Relaxed structures: amorphous Ge27Si13Te60

A learned potential made each cell by melting and quenching, and set its density. DFT then relaxed only the atoms.

A cell of the glass (Ge21Si10Te47), relaxed in r2SCAN-D3:
78
Lattice="13.8437 0 0 0 13.8437 0 0 0 13.8437" pbc="T T T"
Te 7.744 13.56 0.317
Te 9.32 3.592 0.483
Ge 10.358 12.746 0.809
Ge 4.357 13.747 0.932
Ge 1.811 0.496 0.97
Ge 8.368 6.123 1.039
Te 13.755 12.554 1.183
Te 5.289 2.602 1.448
Si 7.775 1.922 1.511
Te 1.785 6.033 1.598
Te 12.693 8.518 1.919
Te 5.528 8.842 1.98
Ge 12.701 2.763 2.245
Te 9.223 10.958 2.546
Ge 4.136 11.36 2.561
Te 11.03 0.665 2.928
Te 1.311 2.122 2.91
Si 13.725 6.601 3.165
Te 11.97 4.802 3.715
Te 6.87 5.384 3.709
Ge 11.062 9.533 3.678
Si 2.989 6.155 3.821
Si 5.079 7.189 3.848
Te 8.609 1.672 3.928
Ge 5.686 3.041 4.197
Te 5.965 12.38 4.341
Te 2.229 11.297 4.462
Ge 7.227 9.852 4.901
Te 3.32 3.965 4.955
Te 9.847 7.695 5.121
Te 1.206 7.29 5.224
Te 12.179 10.77 5.71
Te 5.192 8.332 6.038
Ge 4.009 12.247 6.085
Te 3.087 0.838 6.584
Te 12.265 1.752 6.873
Te 0.04 3.98 6.936
Te 8.739 4.362 6.88
Si 10.278 9.508 6.853
Te 8.216 10.896 7.185
Te 6.87 0.256 8.133
Te 4.904 4.41 8.125
Ge 10.393 2.911 8.244
Ge 4.787 1.819 8.312
Te 4.41 11.12 8.391
Ge 1.9 11.989 8.79
Si 7.266 4.709 8.926
Te 10.876 8.268 8.982
Te 0.526 9.714 8.987
Te 11.901 12.317 8.972
Te 7.104 7.181 9.299
Ge 8.782 1.47 9.41
Si 0.05 3.806 9.458
Te 3.326 7.059 10.105
Te 11.523 4.224 10.221
Te 0.644 1.421 10.35
Si 10.869 10.408 10.299
Ge 10.067 13.492 10.434
Ge 3.391 1.711 10.477
Ge 1.503 5.314 10.761
Te 7.831 3.316 10.974
Si 1.479 8.573 10.999
Te 8.656 11.411 11.047
Ge 1.899 12.084 11.322
Si 7.358 7.513 11.789
Te 13.717 6.908 12.026
Te 5.791 9.508 11.98
Te 4.164 13.458 11.981
Te 11.636 0.601 12.274
Te 3.108 3.728 12.28
Ge 13.394 12.396 12.426
Te 12.068 10.107 12.51
Te 9.661 7.52 12.699
Te 2.187 10.046 12.941
Ge 1.041 2.159 12.995
Te 6.205 5.735 13.206
Ge 4.303 7.863 13.493
Te 12.924 3.734 13.656

A cell of the glass (Ge22Si11Te49), relaxed in r2SCAN-D3:
82
Lattice="14.0676 0 0 0 14.0676 0 0 0 14.0676" pbc="T T T"
Si 5.458 7.039 0.005
Te 13.884 12.448 0.256
Ge 13.395 5.994 0.82
Te 10.663 6.423 1
Te 4.21 12.069 1.161
Te 5.731 2.053 1.298
Si 3.631 7.749 1.288
Te 7.972 9.668 1.272
Te 7.211 5.827 1.361
Ge 11.498 12.278 1.526
Te 9.877 2.376 1.734
Ge 3.278 3.372 1.811
Ge 12.489 2.058 1.963
Te 12.141 9.779 2.207
Si 9.978 8.493 2.283
Si 4.031 9.817 2.38
Ge 1.923 12.74 2.497
Te 0 4.058 2.579
Te 3.325 6.024 3.057
Ge 6.298 10.147 3.331
Ge 6.383 12.698 3.25
Te 1.852 10.233 3.599
Te 12.538 0.043 3.71
Te 2.896 1.515 3.872
Te 9.453 5.234 4.634
Ge 9.386 7.867 4.566
Te 8.876 12.708 4.944
Ge 10.313 1.017 5.03
Te 6.959 8.501 5.25
Te 7.026 2.287 5.735
Te 12.918 3.213 5.712
Te 5.022 12.732 5.663
Ge 4.319 2.184 5.947
Te 0.659 6.945 5.957
Te 11.189 8.998 6.084
Te 3.121 4.445 6.268
Si 7.154 13.827 6.396
Si 11.069 4.799 6.469
Te 3.586 9.587 6.711
Te 0.558 13.805 6.821
Ge 12.301 6.821 6.971
Si 12.911 1.474 7.535
Te 10.851 0.096 7.55
Si 1.721 8.3 7.782
Ge 3.922 1.076 8.155
Te 6.803 5.907 8.294
Ge 4.386 5.062 8.431
Ge 7.452 3.278 8.47
Te 10.14 3.931 8.597
Te 0.337 10.225 8.587
Si 1.708 0.629 8.863
Te 5.365 10.201 8.898
Te 7.62 13.71 8.906
Ge 5.103 13.109 9.156
Te 0.302 2.687 9.386
Te 10.198 10.208 9.351
Te 12.485 6.559 9.543
Te 2.572 6.689 9.67
Te 4.569 2.88 9.932
Ge 12.495 9.083 9.932
Ge 4.397 8.447 10.665
Te 1.906 12.934 10.658
Te 11.239 12.71 11.032
Te 4.379 13.753 11.594
Te 8.726 7.259 11.729
Te 6.657 10.789 11.843
Ge 9.807 9.643 11.922
Ge 1.132 3.922 11.976
Te 11.648 1.288 12.066
Te 8.259 3.354 12.147
Ge 6.407 8.254 12.201
Te 2.813 9.802 12.224
Te 12.454 9.169 12.5
Te 12.726 4.522 12.751
Te 4.542 5.034 12.782
Ge 10.055 11.844 13.307
Te 7.987 13.561 13.43
Si 9.456 1.539 13.452
Te 1.809 1.798 13.558
Te 1.621 7.76 13.774
Si 6.512 3.904 13.93
Ge 13.491 0.944 14.036

A cell of the glass (Ge22Si10Te48), relaxed in r2SCAN-D3:
80
Lattice="13.9575 0 0 0 13.9575 0 0 0 13.9575" pbc="T T T"
Ge 6.703 10.545 0.018
Te 12.104 11.137 0.416
Te 8.821 13.781 0.619
Te 13.866 6.973 0.804
Ge 11.4 13.586 0.992
Ge 3.989 12.146 1.06
Te 12.985 3.134 1.481
Te 3.744 0.81 1.723
Ge 4.989 4.862 1.803
Te 7.2 3.499 2.057
Ge 5.464 7.313 2.088
Te 6.23 11.26 2.588
Si 5.957 1.377 2.709
Si 13.044 11.284 2.734
Si 7.493 13.509 2.747
Te 7.979 7.463 2.758
Te 1.415 10.461 2.806
Te 12.62 13.736 3.295
Te 2.849 4.05 3.475
Te 12.655 6.016 4.156
Te 11.473 10.018 4.315
Te 4.39 7.958 4.449
Ge 1.865 0.488 4.948
Si 0.812 4.98 4.971
Si 6.879 7.809 5.002
Te 8.588 13.373 5.036
Te 5.513 1.821 5.174
Te 9.996 3.556 5.301
Te 4.075 12.164 5.344
Ge 13.367 8.359 5.477
Ge 1.913 10.415 5.53
Te 0.032 2.619 5.686
Ge 8.058 1.887 5.918
Ge 3.965 4.222 6.062
Te 7.814 9.894 6.106
Ge 11.603 12.12 6.129
Te 0.403 12.536 6.425
Te 7.426 5.884 6.52
Te 1.714 6.047 6.959
Ge 5.539 10.788 7.027
Te 2.417 2.034 7.175
Te 11.488 7.846 7.389
Te 4.242 8.554 7.627
Ge 11.362 3.891 7.679
Te 11.27 1.127 7.817
Te 11.084 10.452 8.324
Ge 5.058 0.71 8.513
Ge 8.676 13.205 8.462
Te 7.608 1.794 8.555
Ge 6.208 6.988 8.573
Te 0.88 9.727 8.812
Ge 13.663 7.209 9.209
Te 6.037 12.156 9.216
Te 4.878 4.819 9.311
Te 9.586 5.045 9.486
Si 11.7 0.615 10.218
Te 7.52 8.499 10.24
Te 0.182 13.852 10.293
Ge 2.939 9.346 10.611
Ge 13.038 10.75 10.605
Te 4.094 1.398 10.968
Te 9.845 13.031 10.955
Te 2.108 6.788 11.177
Te 12.09 8.158 11.32
Te 13.502 4.231 11.462
Ge 5.384 3.56 11.587
Ge 11.611 2.437 11.732
Si 9.686 3.868 11.682
Te 7.66 2.414 12.141
Si 0.381 8.041 12.52
Ge 7.447 7.279 12.589
Te 1.366 10.342 12.702
Te 5.582 12.564 12.813
Te 0.762 0.389 12.993
Te 8.929 9.478 13.237
Te 3.781 4.393 13.518
Te 10.112 5.455 13.615
Si 12.515 1.373 13.697
Si 12.648 5.004 13.726
Te 4.991 8.487 13.703

A cell of the glass (Ge22Si11Te49), relaxed in r2SCAN-D3:
82
Lattice="14.0676 0 0 0 14.0676 0 0 0 14.0676" pbc="T T T"
Ge 9.405 7.592 0.346
Ge 5.978 1.42 0.584
Te 7.512 11.135 0.74
Te 1.971 4.053 0.891
Ge 9.545 12.848 0.922
Ge 13.554 3.139 0.957
Te 8.645 1.34 1.217
Te 14.061 0.628 1.441
Te 6.059 3.909 1.603
Te 2.481 7.855 1.699
Te 10.058 5.38 1.765
Si 1.6 10.159 1.812
Te 3.165 12.19 1.987
Ge 8.461 9.079 2.067
Ge 12.279 4.182 2.802
Te 11.24 12.198 2.795
Te 12.335 8.309 3.245
Te 6.652 7.647 3.255
Si 1.848 3.813 3.389
Ge 10.271 9.906 3.533
Te 1.2 1.281 3.83
Te 4.9 0.727 3.883
Te 0.098 10.295 3.865
Te 11.163 2.272 4.121
Ge 5.827 3.182 4.114
Te 0.04 5.333 4.33
Te 5.492 10.913 4.534
Te 3.739 4.661 4.833
Te 8.538 13.471 5.329
Ge 7.976 7.513 5.51
Si 6.016 13.193 5.481
Ge 13.331 2.25 5.702
Te 9.353 5.309 5.818
Ge 7.567 3.426 6.011
Te 9.32 9.697 5.962
Te 12.229 13.838 6.133
Te 1.83 12.302 6.271
Te 2.769 8.397 6.764
Ge 5.04 9.718 6.816
Si 8.516 1.339 6.926
Te 6.223 7.43 7.38
Te 12.933 9.587 7.427
Te 2.185 2.037 7.666
Si 1.336 10.242 7.656
Si 5.29 13.464 7.703
Ge 10.746 0.966 7.884
Si 2.975 13.725 8.015
Te 5.898 3.534 8.06
Si 6.693 1.147 8.442
Te 12.225 3.072 8.68
Te 5.844 11.247 8.789
Te 10.091 12.63 8.913
Te 0.299 6.134 9.017
Si 0.301 1.91 9.403
Te 13.789 13.62 10.046
Te 2.087 10.41 10.065
Si 2.14 12.926 10.077
Te 10.247 6.042 10.211
Te 12.356 9.773 10.169
Ge 8.284 7.89 10.437
Ge 12.576 7.12 10.648
Ge 7.204 1.021 10.778
Te 9.543 2.028 10.826
Ge 1.382 5.434 11.317
Ge 9.82 9.747 11.256
Si 9.505 12.195 11.305
Te 1.329 2.826 11.532
Ge 8.189 4.283 11.733
Te 7.074 12.723 11.829
Te 3.813 6.068 11.902
Te 3.42 13.832 12.055
Te 5.806 2.759 12.157
Te 12.144 3.025 12.866
Te 13.81 6.782 12.907
Te 7.339 7.205 12.899
Te 4.881 9.784 12.968
Te 11.203 13.035 12.96
Ge 2.658 8.245 13.052
Te 11.168 9.253 13.486
Ge 3.126 11.662 13.495
Te 0.603 10.821 13.617
Ge 9.685 3.499 13.779

A cell of the glass (Ge21Si10Te47), relaxed in r2SCAN-D3:
78
Lattice="13.8437 0 0 0 13.8437 0 0 0 13.8437" pbc="T T T"
Te 3.285 2.405 0.119
Te 13.761 9.68 0.445
Ge 11.862 7.617 0.55
Te 8.498 11.659 0.564
Ge 12.445 12.094 0.629
Si 5.334 3.524 0.993
Te 2.791 6.446 1.29
Te 10 8.717 2.127
Te 6.531 1.724 2.264
Te 9.855 4.349 2.387
Si 4.614 5.184 2.46
Te 10.754 13.292 2.735
Te 6.439 6.883 2.801
Ge 0.536 10.259 2.934
Te 1.032 12.866 2.905
Te 13.605 2.605 3.313
Te 2.877 9.246 3.382
Te 13.269 6.462 3.68
Si 11.904 4.312 3.858
Ge 8.223 5.475 4.094
Si 11.391 8.093 4.125
Te 3.569 3.874 4.336
Te 5.074 12.159 4.295
Ge 12.797 0.121 4.394
Te 9.239 1.154 4.513
Si 5.62 2.418 4.528
Te 12.607 10.183 4.881
Ge 9.538 7.16 5.355
Ge 3.03 10.902 5.4
Ge 8.231 12.632 5.557
Si 4.99 0.407 5.71
Te 7.326 3.764 5.903
Ge 1.241 12.557 6.001
Te 7.863 8.957 6.069
Ge 11.667 4.056 6.255
Te 2.606 0.939 6.398
Te 10.742 1.671 6.895
Te 10.452 12.007 7.041
Te 0.271 4.423 7.154
Te 2.532 9.248 7.43
Te 6.706 0.097 7.496
Te 10.14 5.856 7.567
Te 4.966 6.619 7.674
Si 9.475 9.811 7.889
Te 11.605 8.335 8.183
Si 1.341 11.272 8.298
Ge 3.059 5.139 8.706
Te 5.977 10.561 8.823
Te 4.239 2.681 9.349
Te 8.138 2.4 9.631
Ge 13.663 3.631 9.566
Si 5.507 8.209 9.572
Te 13.075 10.887 9.65
Te 12.065 1.577 9.844
Te 2.882 12.353 9.966
Ge 8.344 9.999 10.069
Te 7.715 7.194 10.281
Te 9.714 12.649 10.596
Te 1.81 2.233 10.652
Ge 0.5 13.13 10.82
Te 0.42 7.292 10.907
Ge 2.758 6.036 11.084
Ge 6.149 2.6 11.315
Ge 10.142 2.755 11.261
Si 13.064 5.154 11.333
Te 10.576 5.332 11.383
Te 3.966 8.32 11.572
Te 10.547 8.77 12.203
Te 5.791 0.286 12.474
Ge 8.334 13.622 12.619
Ge 10.689 11.364 12.757
Te 6.567 4.641 12.931
Ge 8.046 7.725 13.003
Ge 2.308 4.706 13.23
Te 6.572 10.011 13.197
Te 0.562 13.512 13.45
Te 13.623 4.088 13.509
Te 9.97 1.572 13.59

A cell of the glass (Ge21Si10Te47), relaxed in r2SCAN-D3:
78
Lattice="13.8437 0 0 0 13.8437 0 0 0 13.8437" pbc="T T T"
Te 7.144 0.005 0.141
Te 1.096 0.316 0.131
Ge 5.401 4.427 0.306
Te 2.405 7.048 0.329
Te 10.042 2.912 0.466
Te 4.333 11.355 0.731
Te 11.94 7.46 0.789
Ge 11.692 0.704 1.213
Ge 10.971 9.755 1.55
Si 8.221 1.648 1.698
Si 4.199 6.014 1.677
Si 5.397 13.364 1.929
Ge 0.913 8.47 2.046
Ge 6.177 2.928 2.158
Si 5.928 7.528 2.169
Te 12.857 11.486 2.262
Te 3.964 1.51 2.432
Ge 11.152 4.116 2.884
Ge 2.995 10.069 2.907
Te 9.726 13.768 2.985
Ge 11.966 6.511 3.248
Te 13.147 2.44 3.514
Te 7.785 6.455 3.54
Te 9.263 9.418 3.506
Te 5.311 9.298 3.839
Te 3.433 5.069 3.919
Te 0.682 6.475 3.921
Te 6.548 12.967 4.168
Te 6.161 4.236 4.431
Te 2.371 12.068 4.498
Ge 11.094 1.454 4.805
Te 9.612 3.547 4.954
Ge 11.224 8.297 4.99
Si 4.515 12.595 5.697
Te 11.619 11.751 5.842
Te 1.524 1.67 6.106
Ge 7.843 10.805 6.516
Te 9.803 6.835 6.723
Te 0.07 8.667 6.737
Ge 11.504 0.276 6.938
Te 4.011 0.889 7.087
Te 5.701 7.042 7.087
Te 12.486 4.318 7.341
Te 5.271 10.867 7.314
Ge 7.872 8.482 7.497
Te 7.265 0.798 7.63
Si 12.763 10.662 7.79
Ge 13.794 0.587 7.92
Te 2.768 4.503 8.2
Ge 9.637 0.033 8.539
Te 2.262 8.737 8.507
Te 0.812 12.103 8.636
Ge 9.013 11.503 8.711
Ge 9.601 3.714 8.834
Ge 11.818 6.642 8.804
Si 0.412 4.064 9.071
Te 6.638 4.048 9.18
Si 6.111 6.515 9.526
Te 11.097 10.065 9.6
Si 2.39 6.522 9.656
Te 7.936 8.143 10.118
Te 0.19 1.832 10.188
Te 3.78 13.717 10.235
Ge 6.496 0.44 10.257
Te 9.935 1.619 10.537
Te 10.48 5.316 10.76
Te 7.388 11.8 10.764
Te 0.289 5.834 10.9
Te 4.294 7.158 11.156
Ge 6.81 2.791 11.572
Te 4.225 2.991 12.379
Te 1.171 10.588 12.357
Ge 2.873 12.662 12.635
Te 11.263 12.804 12.736
Te 7.488 5.568 13.047
Te 9.587 10.647 13.368
Si 13.55 12.079 13.724
Te 6.906 8.293 13.825
